Relaxed structures: Pn-3m Cu2O(110) on Pnma LaLuO3(001)

2 cells of Cu2O(110) on 1 of LaLuO3(001), with [1-10] along [100]; the film is strained by −0.7% and −2.2% in the plane and +2.5% along its normal. The learned potential PET-MAD placed the film on the substrate, for up to three pairs of terminations. DFT then relaxed up to 6 Å on each side of the interface, with the rest of the substrate held and the rest of the film rigid, and the same atoms of each slab alone.

The interface (64 Cu, 14 La, 14 Lu and 74 O atoms), relaxed in r2SCAN+rVV10:
166
Lattice="5.9562 0 0 0 8.2952 0 0 0 57.6" pbc="T T F"
O 2.163 0.174 7.201
O 2.163 3.971 7.201
O 0.392 6.22 7.597
La 2.839 6.222 7.781
La 3.184 2.075 7.953
Lu 0.202 4.17 8.073
Lu 0.203 8.272 8.076
O 5.607 2.073 8.286
O 4.219 4.7 9.135
O 4.22 7.737 9.136
O 1.04 4.445 9.951
O 1.039 7.994 9.954
O 2.705 2.074 10.21
La 5.629 6.217 10.777
Lu 3 4.162 10.876
Lu 3 8.28 10.876
La 0.314 2.074 11.004
O 3.257 6.222 11.581
O 4.749 0.563 12.057
O 4.751 3.589 12.055
O 1.803 0.511 12.657
O 1.803 3.636 12.657
O 0.281 6.221 13.115
La 3.267 2.074 13.709
Lu 0 0 13.788
Lu 0 4.148 13.788
La 2.689 6.221 13.868
O 5.675 2.074 14.461
O 4.153 4.659 14.919
O 4.153 7.784 14.919
O 1.175 4.659 15.546
O 1.175 7.784 15.546
O 2.696 2.074 16.004
La 5.667 6.221 16.597
Lu 2.978 0 16.677
Lu 2.978 4.148 16.677
La 0.289 2.074 16.757
O 3.26 6.221 17.35
O 4.781 0.511 17.808
O 4.781 3.636 17.808
O 1.803 0.511 18.435
O 1.803 3.636 18.435
O 0.281 6.221 18.893
La 3.267 2.074 19.486
Lu 0 0 19.566
Lu 0 4.148 19.566
La 2.689 6.221 19.646
O 5.675 2.074 20.239
O 4.153 4.659 20.697
O 4.153 7.784 20.697
O 1.176 4.687 21.311
O 1.184 7.742 21.298
O 2.713 2.078 21.858
Lu 2.967 4.15 22.408
La 5.694 6.223 22.444
Lu 2.962 8.293 22.407
La 0.25 2.09 22.634
O 3.24 6.224 23.034
O 4.801 0.406 23.541
O 4.805 3.785 23.555
O 1.712 0.439 24.174
O 1.741 3.751 24.214
O 0.288 6.229 24.9
La 3.285 2.047 25.077
La 2.702 6.167 25.219
Lu 5.915 0.033 25.47
Lu 5.904 4.132 25.495
O 5.614 2.085 25.641
O 3.829 8.108 26.056
O 3.842 4.375 26.156
O 0.651 0.102 27.726
Cu 3.653 3.417 27.678
O 0.643 4.378 27.721
Cu 3.768 7.432 27.723
Cu 2.069 1.101 28.378
Cu 5.21 1.166 28.425
Cu 2.044 5.312 28.496
Cu 5.197 5.328 28.525
O 3.599 2.033 28.874
O 3.602 6.171 29.04
Cu 0.621 3.367 29.364
Cu 0.611 7.502 29.409
Cu 3.547 3.387 30.15
Cu 3.543 7.593 30.21
O 0.574 2.699 31.134
O 0.57 6.814 31.166
Cu 2.02 1.599 31.396
Cu 5.084 1.595 31.385
Cu 2.026 5.715 31.411
Cu 5.07 5.711 31.408
O 3.549 0.584 31.505
O 3.546 4.67 31.465
Cu 0.572 3.482 32.838
Cu 3.549 3.483 32.836
Cu 0.572 7.63 32.838
Cu 3.549 7.63 32.836
O 0.57 0.34 34.373
Cu 2.058 1.411 34.373
Cu 5.036 1.408 34.372
O 3.547 2.478 34.373
O 0.57 4.488 34.373
Cu 2.058 5.558 34.373
Cu 5.036 5.556 34.372
O 3.547 6.626 34.373
Cu 0.571 3.483 35.909
Cu 3.55 3.482 35.91
Cu 0.571 7.63 35.909
Cu 3.55 7.63 35.91
O 3.548 0.34 37.446
Cu 2.058 1.408 37.444
Cu 5.036 1.411 37.446
O 0.569 2.478 37.445
O 3.548 4.488 37.446
Cu 2.058 5.556 37.444
Cu 5.036 5.558 37.446
O 0.569 6.626 37.445
Cu 0.572 3.482 38.982
Cu 3.549 3.483 38.981
Cu 0.572 7.63 38.982
Cu 3.549 7.63 38.981
O 0.57 0.34 40.518
Cu 2.058 1.411 40.518
Cu 5.036 1.408 40.517
O 3.547 2.478 40.518
O 0.57 4.488 40.518
Cu 2.058 5.558 40.518
Cu 5.036 5.556 40.517
O 3.547 6.626 40.518
Cu 0.571 3.483 42.054
Cu 3.55 3.482 42.055
Cu 0.571 7.63 42.054
Cu 3.55 7.63 42.055
O 3.548 0.34 43.59
Cu 2.058 1.408 43.589
Cu 5.036 1.411 43.59
O 0.569 2.478 43.59
O 3.548 4.488 43.59
Cu 2.058 5.556 43.589
Cu 5.036 5.558 43.59
O 0.569 6.626 43.59
Cu 0.572 3.482 45.127
Cu 3.549 3.483 45.126
Cu 0.572 7.63 45.127
Cu 3.549 7.63 45.126
O 0.568 0.353 46.637
O 0.568 4.501 46.637
Cu 2.046 1.445 46.655
Cu 5.048 1.45 46.651
O 3.545 2.51 46.669
Cu 2.046 5.593 46.655
Cu 5.048 5.598 46.651
O 3.545 6.657 46.669
Cu 0.568 3.348 48.081
Cu 0.568 7.496 48.081
Cu 3.543 3.573 48.187
Cu 3.543 7.721 48.187
Cu 2.162 1.638 49.534
Cu 4.913 1.636 49.532
Cu 2.162 5.786 49.534
Cu 4.913 5.784 49.532
O 3.537 0.482 49.664
O 3.537 4.63 49.664
O 0.56 2.533 49.783
O 0.56 6.681 49.783
Cu 0.561 0.159 50.407
Cu 0.561 4.306 50.407

The strained slab of Pn-3m Cu2O(110) alone (64 Cu and 32 O atoms), relaxed in r2SCAN+rVV10:
96
Lattice="5.9562 0 0 0 8.2952 0 0 0 36" pbc="T T F"
Cu 3.552 0.199 6.603
Cu 3.54 4.343 6.602
O 3.553 2.555 7.144
O 3.547 6.706 7.145
O 0.575 0.528 7.337
O 0.57 4.678 7.336
Cu 1.949 1.686 7.448
Cu 5.156 1.686 7.446
Cu 1.944 5.835 7.445
Cu 5.148 5.831 7.443
Cu 0.576 3.638 8.829
Cu 0.576 7.785 8.831
Cu 3.558 3.351 8.879
Cu 3.554 7.499 8.88
O 3.558 0.369 10.323
Cu 2.079 1.467 10.325
Cu 5.038 1.468 10.326
O 0.58 2.54 10.321
O 3.557 4.516 10.322
Cu 2.078 5.614 10.325
Cu 5.036 5.615 10.326
O 0.579 6.687 10.322
Cu 0.583 3.527 11.859
Cu 3.56 3.528 11.858
Cu 0.583 7.675 11.859
Cu 3.56 7.676 11.858
O 0.581 0.386 13.395
Cu 2.069 1.456 13.395
Cu 5.047 1.453 13.394
O 3.558 2.523 13.394
O 0.581 4.533 13.395
Cu 2.069 5.603 13.395
Cu 5.047 5.601 13.394
O 3.558 6.671 13.394
Cu 0.582 3.528 14.93
Cu 3.561 3.527 14.931
Cu 0.582 7.676 14.93
Cu 3.561 7.675 14.931
O 3.559 0.386 16.467
Cu 2.069 1.453 16.466
Cu 5.047 1.456 16.467
O 0.58 2.523 16.467
O 3.559 4.533 16.467
Cu 2.069 5.601 16.466
Cu 5.047 5.603 16.467
O 0.58 6.671 16.467
Cu 0.583 3.527 18.004
Cu 3.56 3.528 18.003
Cu 0.583 7.675 18.004
Cu 3.56 7.676 18.003
O 0.581 0.386 19.54
Cu 2.069 1.456 19.54
Cu 5.047 1.453 19.538
O 3.558 2.523 19.539
O 0.581 4.533 19.54
Cu 2.069 5.603 19.54
Cu 5.047 5.601 19.538
O 3.558 6.671 19.539
Cu 0.582 3.528 21.075
Cu 3.561 3.527 21.076
Cu 0.582 7.676 21.075
Cu 3.561 7.675 21.076
O 3.559 0.386 22.612
Cu 2.069 1.453 22.611
Cu 5.047 1.456 22.612
O 0.58 2.523 22.612
O 3.559 4.533 22.612
Cu 2.069 5.601 22.611
Cu 5.047 5.603 22.612
O 0.58 6.671 22.612
Cu 0.583 3.527 24.149
Cu 3.56 3.528 24.147
Cu 0.583 7.675 24.149
Cu 3.56 7.676 24.147
O 0.579 0.398 25.658
Cu 2.057 1.49 25.677
Cu 5.059 1.495 25.672
O 3.556 2.555 25.691
O 0.579 4.546 25.658
Cu 2.057 5.638 25.677
Cu 5.059 5.643 25.672
O 3.556 6.702 25.691
Cu 0.579 3.393 27.103
Cu 0.579 7.541 27.103
Cu 3.554 3.619 27.208
Cu 3.554 7.766 27.208
Cu 2.173 1.683 28.556
Cu 4.924 1.682 28.553
Cu 2.173 5.831 28.556
Cu 4.924 5.829 28.553
O 3.548 0.528 28.685
O 3.548 4.675 28.685
O 0.571 2.578 28.805
O 0.571 6.726 28.805
Cu 0.572 0.204 29.429
Cu 0.572 4.352 29.429
